Relaxed structures: amorphous Zn50In39Sn11 oxide

A learned potential made each cell by melting and quenching, and DFT then relaxed it at 0 K.

A cell of the glass, with its volume free (In16O55Sn5Zn21), relaxed in r2SCAN+rVV10:
97
Lattice="10.7546 0 0 0 10.7546 0 0 0 10.7546" pbc="T T T"
O 9.111 4.879 0.173
Zn 7.742 8.35 0.301
Zn 2.888 9.189 0.281
In 10.663 6.307 0.357
O 1.623 10.717 0.452
O 4.428 0.836 0.592
Zn 7.405 5.526 0.597
Sn 5.534 2.503 0.859
Zn 10.073 3.346 0.949
Sn 0.072 9.408 0.907
O 9.446 7.916 0.977
O 3.583 5.946 1.164
O 6.409 7.109 1.212
O 6.902 9.846 1.272
In 8.155 0.831 1.356
In 2.599 1.562 1.38
O 3.729 3.385 1.59
O 6.376 4.23 1.609
O 3.483 8.662 2.04
O 0.886 2.616 2.097
O 9.81 10.626 2.196
O 9.022 2.508 2.419
O 6.418 1.633 2.533
O 0.364 5.833 2.49
In 2.205 7.062 2.688
O 0.943 8.848 2.681
In 4.753 5.132 2.86
In 6.387 8.457 2.912
O 3.341 0.939 3.239
In 1.35 4.138 3.414
In 7.437 3.286 3.528
Sn 2.724 9.836 3.588
Zn 9.515 6.426 3.703
O 8.268 8.04 3.72
Zn 9.929 9.15 3.715
Zn 5.213 0.797 3.828
In 10.354 1.427 3.775
O 2.882 5.382 3.845
O 5.607 6.75 4.073
O 4.986 9.612 4.06
O 5.626 3.932 4.315
O 8.473 4.958 4.463
O 1.204 0.064 4.581
O 2.702 8.115 4.656
O 0.44 3.084 4.929
O 10.48 7.591 4.973
O 9.377 10.641 5.024
O 8.424 2.28 5.141
Zn 4.615 8.048 5.193
Zn 6.737 5.624 5.344
O 5.809 1.328 5.611
Zn 9.439 3.805 5.822
Zn 8.751 8.154 5.856
Sn 7.639 0.576 6.004
Zn 4.987 3.053 5.964
Zn 1.335 7.554 5.98
O 7.146 9.361 6.317
In 0.391 10.381 6.441
Zn 1.309 2.982 6.724
O 5.524 4.849 6.79
O 1.726 5.882 6.822
O 7.848 6.598 6.783
O 3.261 3.244 7.039
In 3.672 5.601 7.098
O 4.55 7.721 7.095
O 9.861 8.995 7.317
O 1.794 8.976 7.413
O 10.356 4.062 7.489
O 1.014 1.238 7.582
O 8.387 0.879 7.8
In 6.519 7.88 7.769
Zn 3.595 9.362 7.949
O 7.632 3.747 8.269
O 4.492 0.267 8.364
Zn 0.856 5.281 8.411
In 8.739 5.423 8.371
Zn 3.649 1.955 8.522
Zn 8.744 9.935 8.577
Zn 5.919 4.455 8.682
Zn 0.433 8.373 8.744
O 10.26 6.653 8.994
Zn 8.315 2.256 9.141
O 3.696 5.695 9.213
O 7.16 9.112 9.343
O 6.627 6.235 9.405
In 0.621 1.148 9.589
O 4.321 8.783 9.837
O 10.28 10.011 9.792
O 4.833 3.366 9.856
O 2.331 2.402 10.009
In 5.665 10.498 10.074
O 1.153 4.798 10.317
O 6.958 1.518 10.481
O 9.682 1.895 10.478
In 4.856 6.927 10.525
Sn 3.063 4.316 10.573
O 1.28 7.999 10.693

A cell of the glass, with its volume free (In18O57Sn4Zn22), relaxed in r2SCAN+rVV10:
101
Lattice="10.8095 0 0 0 10.8095 0 0 0 10.8095" pbc="T T T"
O 1.683 10.319 0.014
Sn 5.979 5.848 0.133
O 0.547 7.117 0.059
Sn 3.765 3.781 0.194
O 0.367 2.12 0.337
Zn 7.934 10.689 0.344
O 8.178 1.774 0.591
O 4.514 10.154 0.553
Zn 5.978 8.837 0.824
O 9.744 9.941 0.944
O 2.149 4.875 1.099
O 2.905 2.203 1.173
O 5.142 4.427 1.493
O 8.771 7.007 1.505
In 6.897 3.188 1.564
O 5.635 7.148 1.565
In 9.908 1.148 1.729
O 2.872 8.234 1.653
In 4.44 0.982 1.769
Zn 9.437 5.05 1.877
In 1.352 6.809 2.018
O 7.261 9.645 2.023
In 1.777 10.08 2.095
In 1.211 3.253 2.194
Sn 9.107 8.739 2.516
O 9.887 3.084 2.584
O 0.896 0.996 2.896
O 5.997 1.783 2.875
Zn 4.26 7.585 2.939
O 7.768 4.586 3.013
O 0.074 5.602 3.063
O 0.428 8.693 3.085
Zn 7.091 0.22 3.396
O 9.058 10.731 3.434
O 3.431 10.764 3.354
O 2.253 3.36 3.95
O 2.62 6.897 3.967
In 6.767 6.046 4.129
O 8.552 7.678 4.223
O 5.599 7.713 4.314
In 8.96 3.271 4.441
Zn 10.545 0.393 4.478
Zn 2.36 1.461 4.484
O 5.103 4.628 4.643
Zn 5.408 2.704 4.675
Zn 10.149 6.399 4.679
In 3.049 5.09 4.972
In 1.764 8.66 4.966
O 6.4 10.496 5.09
Zn 4.49 10.637 5.115
O 7.246 2.568 5.3
Zn 7.693 8.995 5.402
O 1.278 10.705 5.513
O 10.238 1.97 5.569
O 9.961 4.685 5.62
O 4.001 1.683 5.654
O 0.259 7.603 5.9
O 3.532 9.203 6.034
Zn 5.069 7.964 6.194
Zn 7.336 0.996 6.326
O 7.263 5.647 6.267
Zn 0.527 3.389 6.362
O 8.843 10.388 6.486
O 2.24 4.126 6.608
Zn 5.518 4.866 6.648
O 4.201 6.315 6.706
Zn 8.77 4.63 7.14
O 6.8 8.496 7.097
In 10.648 0.486 7.244
In 3.275 2.636 7.577
Zn 2.765 9.833 7.727
Zn 7.445 6.845 7.818
O 5.149 3.506 7.88
Sn 0.106 7.62 7.869
O 6.541 0.797 8.137
O 0.617 2.219 8.113
O 9.465 6.192 8.13
O 0.89 9.513 8.053
O 8.451 3.097 8.188
O 1.631 6.466 8.407
In 7.978 9.858 8.359
Zn 3.585 6.743 8.462
O 3.216 0.773 8.604
O 3.89 8.714 8.953
In 6.625 2.768 9.091
O 9.525 8.519 9.121
O 9.513 0.436 9.182
In 5.025 10.8 9.401
O 2.471 3.462 9.513
In 9.824 2.603 9.647
O 7.149 6.892 9.719
In 1.175 5.207 10.011
O 4.255 5.597 9.965
O 6.763 9.704 10.039
Zn 10.764 9.844 10.025
Zn 1.913 1.438 10.114
In 9.226 6.71 10.304
O 5.215 2.118 10.6
O 7.202 4.283 10.59
O 10.023 4.652 10.634
Zn 3.034 8.834 10.633

A cell of the glass, with its volume free (In16O55Sn5Zn21), relaxed in r2SCAN+rVV10:
97
Lattice="10.6827 0 0 0 10.6827 0 0 0 10.6827" pbc="T T T"
O 2.004 0.26 0.133
O 0.334 6.153 0.074
Zn 6.981 0.191 0.216
O 8.598 3.833 0.343
O 1.678 3.597 0.388
Zn 7.629 8.24 0.527
In 6.468 3.212 0.634
Zn 4.716 6.848 0.703
In 10.463 10.459 0.864
O 4.379 2.638 1.108
Zn 9.351 5.575 1.063
In 1.63 7.648 1.212
O 3.543 5.469 1.254
O 5.335 10.32 1.32
O 7.395 1.544 1.522
O 8.554 9.7 1.5
In 2.079 1.924 1.555
O 6.228 7.515 1.662
In 9.182 2.698 2.048
Zn 1.378 4.778 1.961
O 0.059 1.4 2.089
O 6.422 4.441 2.315
O 0.862 9.281 2.383
Zn 5.002 1.167 2.572
O 8.858 6.711 2.626
O 10.184 4.369 2.652
In 4.302 4.261 2.815
O 1.238 6.503 2.908
Zn 6.912 6.207 2.99
O 3.007 0.825 3.073
O 3.527 8.323 3.079
In 5.496 8.796 3.14
In 8.118 0.098 3.234
O 2.278 3.528 3.292
In 10.34 8.065 3.596
O 8.294 2.118 3.895
O 6.149 10.622 3.856
O 4.921 2.602 3.992
In 2.454 9.81 4.056
O 4.523 5.838 4.204
Zn 2.78 6.745 4.203
In 9.206 5.228 4.265
Zn 6.64 3.218 4.469
O 9.116 9.521 4.512
O 6.621 7.66 4.592
Zn 3.301 1.913 4.818
Zn 1.25 4.004 4.886
O 7.229 5.01 4.89
O 1.406 8.362 5.008
O 9.758 6.899 5.372
O 3.863 0.152 5.593
O 10.037 3.762 5.592
Zn 8.766 2.128 5.723
Zn 5.86 0.326 5.752
O 2.115 5.515 5.795
Sn 5.691 6.23 5.812
In 8.22 8.325 6.011
O 6.794 2.073 6.238
O 2.022 2.684 6.196
In 0.886 7.046 6.513
O 4.491 7.524 6.819
O 9.653 1.005 6.912
O 6.989 9.86 6.891
O 5.227 4.623 6.989
Zn 3.276 4.146 7.144
O 7.147 6.857 7.23
Zn 9.508 4.458 7.302
Sn 0.691 1.808 7.449
Zn 3.696 0.457 7.526
O 1.765 0.262 7.779
O 9.482 8.648 7.819
Sn 6.087 2.934 7.943
O 4.207 2.286 7.983
O 10.539 5.862 8.005
O 7.831 4.167 8.151
Zn 5.876 8.746 8.164
O 1.509 7.903 8.315
In 8.477 10.508 8.345
O 10.64 3.251 8.572
In 3.462 7.162 8.596
O 4.222 9.69 8.692
O 2.843 5.094 8.84
Sn 6.893 5.801 8.925
Zn 1.332 9.742 9.12
Sn 10.158 7.367 9.24
O 7.125 1.716 9.274
Zn 1.012 4.68 9.517
O 5.452 7.04 9.516
Zn 9.012 2.558 9.59
O 9.788 0.735 9.745
O 5.699 4.253 9.686
O 7.184 9.415 9.668
O 8.359 6.674 10.105
Zn 3.62 4.11 10.432
O 0.229 8.769 10.437
O 3.219 8.006 10.674
In 3.847 10.036 10.676

A cell of the glass, with its volume free (In16O55Sn5Zn21), relaxed in r2SCAN+rVV10:
97
Lattice="10.8467 0 0 0 10.8467 0 0 0 10.8467" pbc="T T T"
O 10.649 0.152 0.064
Sn 6.417 2.494 0.112
O 0.539 5.416 0.247
Zn 9.321 1.481 0.254
In 9.27 4.843 0.491
O 5.858 6.157 0.521
In 1.425 3.521 0.554
O 1.276 8.759 0.727
O 7.028 9.033 0.688
O 7.502 0.954 0.908
O 2.008 1.487 0.999
O 10.247 3.022 1.152
O 7.558 3.823 1.208
Zn 0.388 7.115 1.184
O 9.179 6.751 1.279
In 4.243 5.134 1.436
O 5.061 2.964 1.544
Zn 8.7 8.636 1.594
O 4.268 0.066 1.738
In 3.272 8.824 1.715
In 0.525 10.521 1.904
Zn 6.448 7.083 2.085
Sn 3.519 1.883 2.248
In 6.18 10.28 2.183
O 2.59 3.832 2.411
O 2.985 6.529 2.673
O 5.073 8.479 2.699
Zn 10.424 2.602 3.021
O 9.874 9.419 2.974
O 0.289 6.645 3.132
In 6.935 3.944 3.222
O 5.553 5.51 3.184
O 1.998 9.509 3.217
O 7.703 7.927 3.285
Zn 9.174 6.604 3.37
O 0.475 1.023 3.605
Sn 1.813 5.316 3.855
Zn 4.411 7.093 3.885
O 8.687 2.818 3.958
O 6.767 0.003 4.092
O 3.539 1.451 4.187
O 0.337 4.024 4.175
Zn 2.195 0.193 4.415
In 0.622 8.388 4.402
O 8.071 5.462 4.514
O 5.908 2.747 4.639
In 8.303 9.361 4.708
Zn 5.118 0.649 5.037
O 3.024 4.47 5.273
In 7.6 1.728 5.38
In 9.547 4.267 5.384
Zn 10.715 0.769 5.515
Zn 6.569 6.431 5.509
O 1.475 6.727 5.504
O 9.782 7.997 5.628
O 4.661 7.155 5.698
O 1.092 10.079 5.708
Zn 4.796 3.792 5.842
O 8.947 0.17 5.933
O 6.968 8.414 6.086
O 4.183 10.511 6.435
Zn 3.087 6.556 6.684
O 0.401 2.118 6.783
In 1.939 3.553 6.84
O 5.972 5.049 6.778
O 8.509 3.196 6.866
Zn 4.905 8.697 6.886
O 6.478 0.975 7.004
O 10.832 4.703 7.083
In 10.699 6.824 7.135
Zn 2.361 9.981 7.066
O 3.851 2.743 7.433
O 3.061 8.272 7.69
Zn 8.196 0.504 7.821
O 8.566 6.466 7.795
Sn 7.74 8.218 7.892
O 2.728 5.184 8.002
In 4.64 0.928 8.099
In 7.386 4.586 8.141
Sn 10.11 3.017 8.285
O 5.923 8.406 8.63
Zn 4.153 4.152 8.918
O 0.677 7.328 8.936
O 8.457 9.734 8.875
O 2.544 10.771 8.89
O 8.922 1.661 9.165
O 0.973 2.84 9.368
O 5.976 3.708 9.439
O 9.036 4.353 9.377
Zn 1.687 5.72 9.535
In 2.145 8.713 9.559
Zn 1.299 0.937 9.933
O 5.673 0.881 9.881
Zn 7.105 10.403 10.167
Zn 5.49 7.625 10.276
O 3.159 4.551 10.579
O 3.698 8.025 10.723

A cell of the glass, with its volume free (In18O57Sn4Zn22), relaxed in r2SCAN+rVV10:
101
Lattice="10.8477 0 0 0 10.8477 0 0 0 10.8477" pbc="T T T"
In 6.921 10.635 0.039
Zn 6.119 5.527 0.182
In 0.959 9.261 0.336
O 2.331 0.059 0.535
O 4.995 9.919 0.469
Zn 9.749 1.462 0.606
Zn 5.954 2.709 0.585
O 2.245 4.29 0.72
O 2.77 8.261 0.673
In 2.163 2.133 0.832
Zn 0.267 4.373 0.801
O 7.832 1.588 0.926
O 4.278 1.926 1.104
Zn 9.35 6.37 1.099
In 2.84 6.23 1.296
O 10.485 10.639 1.295
O 10.637 7.801 1.508
In 5.943 7.961 1.707
O 4.919 6.021 1.786
In 9.031 9.124 1.901
Zn 3.381 9.674 1.944
O 6.812 3.832 2.006
O 7.088 9.737 2.05
O 9.993 4.896 2.298
O 10.039 2.204 2.58
O 7.861 7.142 2.717
O 1.88 1.932 2.94
Sn 8.109 2.579 2.851
Zn 3.94 2.041 2.976
O 2.227 7.105 3.077
In 0.337 0.356 3.207
Zn 5.714 4.899 3.204
O 4.709 8.757 3.205
Zn 0.497 3.452 3.476
Zn 0.579 8.02 3.486
O 1.953 9.87 3.471
Zn 6.07 10.31 3.591
O 9.843 9.439 3.818
O 7.369 1.078 3.948
O 1.801 4.685 4.048
In 9.01 5.693 3.973
O 4.648 0.66 4.116
O 4.928 3.347 4.126
In 3.682 7.267 4.462
O 8.17 3.803 4.558
O 5.605 6.285 4.619
Zn 6.977 7.712 4.609
Zn 3.256 3.876 4.887
O 10.705 6.72 4.886
O 10.337 0.916 5.042
In 3.087 10.651 5.084
O 6.764 9.486 5.335
In 5.971 1.953 5.392
In 8.688 10.522 5.385
O 0.059 3.443 5.514
O 8.126 6.608 5.673
O 2.694 2.209 5.87
O 3.332 5.693 5.953
O 3.53 8.772 5.98
In 1.187 5.26 6.076
Sn 0.787 1.681 6.308
In 9.038 3.266 6.543
O 7.794 1.475 6.554
In 5.315 5.573 6.625
Sn 9.752 7.306 6.636
O 1.672 10.748 6.603
O 5.009 0.661 6.889
O 9.548 9.297 6.896
O 5.337 3.488 6.992
In 5.301 9.275 7.092
O 9.996 5.252 7.235
O 0.95 7.182 7.326
Zn 3.779 2.157 7.496
O 5.732 7.258 7.657
In 1.915 9.017 7.681
O 10.467 2.052 7.854
Zn 6.81 0.729 7.989
O 1.873 4.371 8.109
O 7.985 3.88 8.297
O 8.812 7.284 8.515
O 6.779 9.766 8.569
Zn 6.254 3.252 8.739
O 3.714 9.474 8.709
Zn 9.465 9.305 8.893
Zn 0.932 2.927 8.963
Zn 1.377 6.128 8.979
Sn 9.069 5.361 9.072
Zn 7.039 7.873 9.071
O 0.526 9.264 9.21
O 2.95 2.109 9.257
O 5.985 1.402 9.652
Zn 3.338 4.303 9.667
O 3.088 6.276 9.866
In 3.971 0.367 10.041
Zn 4.079 8.003 9.983
O 5.246 4.11 10.106
O 10.736 5.586 10.147
O 5.895 7.435 10.538
O 8.558 9.389 10.586
O 0.268 2.589 10.754
O 8.048 5.608 10.762

A cell of the glass, with its volume free (In16O55Sn5Zn21), relaxed in r2SCAN+rVV10:
97
Lattice="10.8627 0 0 0 10.8627 0 0 0 10.8627" pbc="T T T"
In 7.094 5.252 0.098
O 0.003 6.356 0.372
O 1.621 1.919 0.643
Sn 10.587 2.6 0.562
O 4.066 3.407 0.705
O 8.116 8.687 0.701
In 1.082 10.65 0.654
O 6.759 0.172 0.76
O 5.291 6.069 0.843
O 2.689 6.156 0.974
In 8.886 10.679 0.987
In 5.769 2.112 1.33
Zn 3.86 10.506 1.422
O 10.565 9.324 1.646
In 9.48 7.39 1.673
O 8.135 5.754 1.785
O 4.761 8.812 1.771
O 9.54 1.572 1.898
O 10.568 4.018 1.961
Zn 2.896 2.718 2.101
Sn 4.092 6.962 2.238
In 6.675 9.282 2.194
In 1.134 5.49 2.28
O 2.189 10.369 2.426
O 4.247 1.304 2.624
Zn 8.852 4.192 2.805
O 7.042 3.071 2.853
O 7.979 10.642 3.085
O 2.417 4.166 3.215
O 10.758 6.904 3.305
O 7.965 8.043 3.325
In 1.025 8.847 3.317
Zn 8.313 1.622 3.412
Zn 7.209 6.295 3.503
O 2.611 7.46 3.502
O 5.328 6.452 3.7
Zn 3.098 0.437 3.979
O 8.297 5.088 4.539
In 8.875 9.48 4.587
O 10.839 10.053 4.614
Zn 6.788 3.653 4.708
Zn 1.774 3.437 4.877
O 10.816 4.107 5.073
O 2.106 1.537 5.229
O 8.155 2.18 5.23
In 10.144 6.095 5.304
O 3.181 9.912 5.367
Zn 5.081 6.196 5.545
Zn 2.703 8.093 5.522
Zn 0.811 0.307 5.973
O 9.27 7.914 6.016
O 7.456 10.238 5.954
O 5.788 4.478 6.113
O 1.106 7.021 6.055
O 5.014 1.67 6.545
In 9.567 3.21 6.46
Zn 3.52 0.5 6.641
O 2.547 3.986 6.592
O 3.764 6.927 6.729
In 6.986 1.252 6.751
O 6.432 7.095 6.88
Zn 4.378 3.417 7.074
O 10.664 1.643 7.286
O 9.456 5.222 7.339
Zn 10.842 8.253 7.323
In 7.713 8.715 7.258
O 0.889 9.948 7.533
In 7.267 5.215 7.601
In 2.055 5.777 7.572
O 7.742 3.152 7.67
Zn 1.515 2.685 7.82
O 2.61 1.147 8.355
Sn 4.92 7.517 8.357
O 4.296 9.469 8.358
Zn 10.267 0.074 8.488
O 9.32 9.18 8.542
O 0.555 6.953 8.709
Zn 2.443 10.033 8.705
O 7.337 0.664 8.752
O 3.845 3.702 8.945
O 1.059 4.29 8.915
O 5.773 5.693 9.135
O 6.552 8.558 9.156
O 3.279 6.639 9.312
Sn 10.287 5.373 9.353
Zn 7.876 2.414 9.462
O 8.414 6.162 9.585
In 5.79 10.488 9.672
Zn 8.387 8.09 9.805
Zn 3.337 2.108 9.948
O 9.498 3.549 10.071
O 10.279 0.644 10.394
Sn 4.066 5.059 10.385
Zn 1.587 7.4 10.402
O 2.099 9.258 10.451
O 4.346 0.657 10.731
O 6.771 3.24 10.763
